Relaxed structures: Ta4AlS8

The amount of V in Ta4AlS8 was varied, by putting it in place of one Ta atom in cells of 52 and 13 atoms. In each cell the atoms and the lattice relaxed.

Ta4AlS8 (F-43m), relaxed in PBEsol:
{"group": "F-43m", "cell": {"a": 9.882}, "sites": [["Al", "4a", 0, 0, 0], ["S", "16e", 0.1333, 0.1333, 0.8667], ["S", "16e", 0.134, 0.134, 0.366], ["Ta", "16e", 0.1053, 0.1053, 0.6053]]}

V substituting for Ta in Ta4AlS8 (F-43m), 6.25% V, relaxed in PBEsol:
52
Lattice="9.8619 0.0099 -0.0099 -0.0099 -9.8618 -0.0095 0.0099 -0.0095 -9.8618" pbc="T T T"
Al 4.912 -4.911 -9.868
Ta 5.971 -8.824 -8.846
Ta 8.825 -5.971 -8.846
Ta 1.07 -3.899 -8.801
Ta 3.899 -1.07 -8.801
S 8.548 -8.548 -8.559
S 6.243 -6.243 -8.577
S 3.607 -8.565 -8.543
S 1.329 -6.266 -8.542
S 3.64 -3.639 -8.474
S 8.565 -3.607 -8.543
S 1.323 -1.323 -8.549
S 6.266 -1.329 -8.543
S 1.328 -8.565 -6.264
S 6.24 -8.541 -6.265
S 3.6 -6.193 -6.271
S 8.542 -6.239 -6.265
S 6.194 -3.598 -6.273
S 8.565 -1.328 -6.265
S 1.398 -3.639 -6.232
S 3.64 -1.397 -6.232
Ta 8.821 -8.821 -5.976
Ta 5.951 -5.949 -6.012
Ta 1.07 -1.07 -5.972
V 3.94 -3.938 -5.933
Al 0.004 -4.912 -4.96
Al 4.912 -0.003 -4.96
Ta 1.025 -8.825 -3.9
Ta 3.858 -5.951 -3.92
Ta 5.951 -3.859 -3.922
Ta 8.825 -1.025 -3.9
S 3.6 -3.6 -3.679
S 3.606 -8.542 -3.632
S 8.524 -8.524 -3.617
S 1.294 -6.243 -3.628
S 6.227 -6.228 -3.643
S 8.542 -3.606 -3.632
S 1.329 -1.329 -3.606
S 6.243 -1.295 -3.628
S 1.312 -8.548 -1.323
S 6.254 -8.525 -1.347
S 8.524 -6.254 -1.347
S 3.606 -6.24 -1.329
S 1.328 -3.607 -1.306
S 6.24 -3.606 -1.33
S 3.607 -1.328 -1.307
S 8.548 -1.312 -1.324
Ta 3.895 -8.821 -1.05
Ta 8.821 -3.895 -1.051
Ta 1.025 -5.971 -1.047
Ta 5.971 -1.026 -1.047
Al 9.849 -9.849 -0.023

V substituting for Ta in Ta4AlS8 (F-43m), 25% V, relaxed in PBEsol:
{"group": "R3m", "cell": {"a": 6.953, "c": 16.844}, "sites": [["Al", "3a", 0, 0, 0.0046], ["S", "3a", 0, 0, 0.366], ["S", "3a", 0, 0, 0.8693], ["S", "9b", 0.0187, 0.5093, 0.8797], ["S", "9b", 0.0303, 0.5151, 0.3746], ["Ta", "9b", 0.0479, 0.5239, 0.1323], ["V", "3a", 0, 0, 0.6002]]}

V substituting for Ta in Ta4AlS8 (F-43m), 25% V, relaxed in r2SCAN:
{"group": "R3m", "cell": {"a": 7.033, "c": 17.002}, "sites": [["Al", "3a", 0, 0, 0.0053], ["S", "3a", 0, 0, 0.3682], ["S", "3a", 0, 0, 0.8705], ["S", "9b", 0.0168, 0.5084, 0.8781], ["S", "9b", 0.0261, 0.5131, 0.375], ["Ta", "9b", 0.0478, 0.5239, 0.1329], ["V", "3a", 0, 0, 0.598]]}

V substituting for Ta in Ta4AlS8 (F-43m), 25% V, relaxed in HSE06:
{"group": "R3m", "cell": {"a": 7.023, "c": 16.889}, "sites": [["Al", "3a", 0, 0, 0.0081], ["S", "3a", 0, 0, 0.3686], ["S", "3a", 0, 0, 0.8718], ["S", "9b", 0.0196, 0.5098, 0.8771], ["S", "9b", 0.0286, 0.5143, 0.3746], ["Ta", "9b", 0.0451, 0.5226, 0.1339], ["V", "3a", 0, 0, 0.5948]]}
